Relaxed surfaces of TaN (Fm-3m)

Miller indices refer to the conventional cell with roughly a = 4.4 Å. A slab's termination, or an adsorbate's site, needn't be the most stable one. Unless it was free, the lattice is the bulk crystal's, which may come from another functional.

A (210) slab (15 N and 15 Ta atoms), relaxed in r2SCAN with the first 10 atoms held:
30
Lattice="4.3963 0 0 -2.1982 4.9152 0 0 0 28.6627" pbc="T T F"
N 0 0 12.365
Ta 2.198 0 12.365
Ta 0 1.966 13.348
N 2.198 1.966 13.348
N 0 3.932 14.331
Ta 2.198 3.932 14.331
N 0 0.983 15.314
Ta 2.198 0.983 15.314
Ta 0 2.949 16.297
N 2.198 2.949 16.297
N 0 4.731 7.445
Ta 2.198 4.677 7.664
N 0 1.725 8.161
Ta 2.198 1.65 8.385
Ta 0 3.488 9.264
N 2.198 3.856 9.502
N 2.198 0.691 10.285
Ta 0 0.951 10.35
Ta 2.198 2.683 11.319
N 0 2.962 11.415
N 0 4.902 17.247
Ta 0 0.267 17.344
Ta 2.198 1.998 18.312
N 0 2.258 18.378
N 2.198 4.008 19.16
Ta 0 4.377 19.399
Ta 0 1.299 20.278
N 2.198 1.224 20.502
Ta 2.198 3.187 20.999
N 0 3.134 21.217
